Relaxed structures: Ba0.5Ca0.5HfO3/LaScO3 on LaScO3(001)

Each layer is strained to the substrate's lattice, and an alloy is one ordered cell. In a superlattice, the layers' middles were held while the interfaces relaxed.

Bulk Ba0.5Ca0.5HfO3, strained in its (001) plane, started from a⁻a⁻c⁺ tilts (Ba0.5Ca0.5HfO3), relaxed in r2SCAN:
{"group": "P2_1/m", "cell": {"a": 5.733, "b": 8.268, "c": 5.733, "beta": 90.0}, "sites": [["Ba", "2e", 0.489, 0.25, 0.0111], ["Ca", "2e", 0.0147, 0.75, 0.4852], ["Hf", "2a", 0, 0, 0], ["Hf", "2d", 0.5, 0, 0.5], ["O", "2e", 0.0313, 0.75, 0.0641], ["O", "2e", 0.4358, 0.75, 0.4688], ["O", "4f", 0.2051, 0.0474, 0.2949], ["O", "4f", 0.2867, 0.0001, 0.7867]]}

Bulk Ba0.5Ca0.5HfO3, strained in its (001) plane, started from a⁻a⁻c⁻ tilts (Ba0.5Ca0.5HfO3), relaxed in r2SCAN:
{"group": "P2/c", "cell": {"a": 5.733, "b": 5.733, "c": 8.295, "beta": 90.03}, "sites": [["Ba", "2e", 0, 0.4995, 0.75], ["Ca", "2f", 0.5, 0.0143, 0.25], ["Hf", "2a", 0, 0, 0], ["Hf", "2b", 0.5, 0.5, 0], ["O", "2e", 0, 0.0339, 0.25], ["O", "2f", 0.5, 0.4367, 0.25], ["O", "4g", 0.211, 0.2894, 0.5171], ["O", "4g", 0.3006, 0.2003, 0.9726]]}

A superlattice of the two layers (5 Ba, 6 Ca, 11 Hf, 13 La, 72 O and 13 Sc atoms), relaxed in r2SCAN:
120
Lattice="5.733 0 0 0 5.733 0 0 0 49.0533" pbc="T T T"
Sc 2.932 2.864 0.031
Hf 0.001 5.723 0.03
O 4.08 1.143 0.06
O 4.694 3.958 0.41
Ba 2.912 5.633 2.025
O 0.236 0.312 2.074
O 2.421 2.769 2.081
Ca 0.046 2.734 2.177
O 4.535 4.048 3.768
O 4.073 1.223 4.049
Hf 2.836 2.864 4.114
Hf 5.721 5.72 4.144
O 1.631 4.521 4.184
O 1.137 1.704 4.527
Ba 2.804 0.071 6.193
O 3.235 3.023 6.202
Ca 5.641 2.961 6.216
O 5.53 5.381 6.207
O 1.176 1.691 7.876
Hf 0 0 8.268
O 4.09 1.223 8.268
Hf 2.866 2.866 8.268
O 1.643 4.51 8.267
O 4.557 4.042 8.659
O 0.18 0.368 10.335
O 2.498 2.688 10.335
Ca 0.084 2.782 10.335
Ba 2.93 5.67 10.335
O 4.557 4.042 12.01
Hf 0 0 12.402
O 4.09 1.223 12.401
Hf 2.866 2.866 12.402
O 1.643 4.51 12.402
O 1.176 1.691 12.793
Ba 2.803 0.063 14.469
O 3.235 3.045 14.469
Ca 5.649 2.951 14.469
O 5.553 5.365 14.469
O 1.158 1.695 16.166
Hf 2.852 2.863 16.546
O 1.639 4.508 16.506
Hf 5.729 5.713 16.546
O 4.087 1.225 16.602
O 4.546 4.038 16.91
Ca 0.058 2.722 18.514
O 0.23 0.313 18.614
O 2.451 2.761 18.625
Ba 2.915 5.64 18.631
O 4.648 3.979 20.22
O 4.062 1.142 20.592
Hf 2.947 2.876 20.71
Hf 0.011 5.729 20.714
O 1.737 4.545 21.012
O 1.267 1.624 21.125
O 3.44 2.795 22.695
O 5.247 5.444 22.683
La 2.857 0.241 22.826
Ca 0.075 3.075 22.793
O 1.197 1.685 24.288
O 1.734 4.588 24.373
Sc 2.864 2.877 24.732
Sc 0.034 5.714 24.735
O 4.032 1.143 25.074
O 4.555 4.049 25.197
La 5.692 2.639 26.75
O 0.564 0.181 26.761
O 2.317 3.025 26.765
La 2.938 5.494 26.758
O 4.06 1.174 28.361
O 4.565 4.035 28.372
Sc 0.008 -0.001 28.793
Sc 2.879 2.861 28.795
O 1.195 1.685 29.229
O 1.695 4.555 29.216
La 2.813 0.226 30.824
O 3.435 2.688 30.827
La 0.061 3.094 30.82
O 5.174 5.556 30.825
O 1.182 1.691 32.435
O 1.684 4.558 32.435
Sc 0 0 32.858
Sc 2.866 2.866 32.858
O 4.049 1.175 33.282
O 4.551 4.042 33.282
O 0.564 0.175 34.883
La 5.678 2.637 34.883
O 2.303 3.042 34.883
La 2.922 5.503 34.883
O 4.049 1.175 36.483
O 4.551 4.042 36.483
Sc 0 0 36.907
Sc 2.866 2.866 36.907
O 1.182 1.691 37.331
O 1.684 4.558 37.331
La 2.811 0.23 38.931
O 3.43 2.691 38.931
La 0.055 3.096 38.931
O 5.169 5.558 38.931
O 1.184 1.689 40.532
O 1.689 4.557 40.536
Sc 2.871 2.863 40.954
Sc 0.003 5.731 40.952
O 4.054 1.173 41.386
O 4.557 4.038 41.379
O 0.568 0.174 42.978
La 5.688 2.631 42.976
O 2.31 3.03 42.975
La 2.931 5.496 42.984
O 4.049 1.151 44.629
O 4.562 4.032 44.564
Sc 2.869 2.869 45.005
Sc 0.023 5.704 44.989
O 1.189 1.674 45.436
O 1.701 4.555 45.391
La 2.842 0.234 46.999
O 3.411 2.774 47.013
O 5.24 5.494 47.038
La 0.052 3.034 47.058
O 1.269 1.582 48.602
O 1.685 4.517 48.663
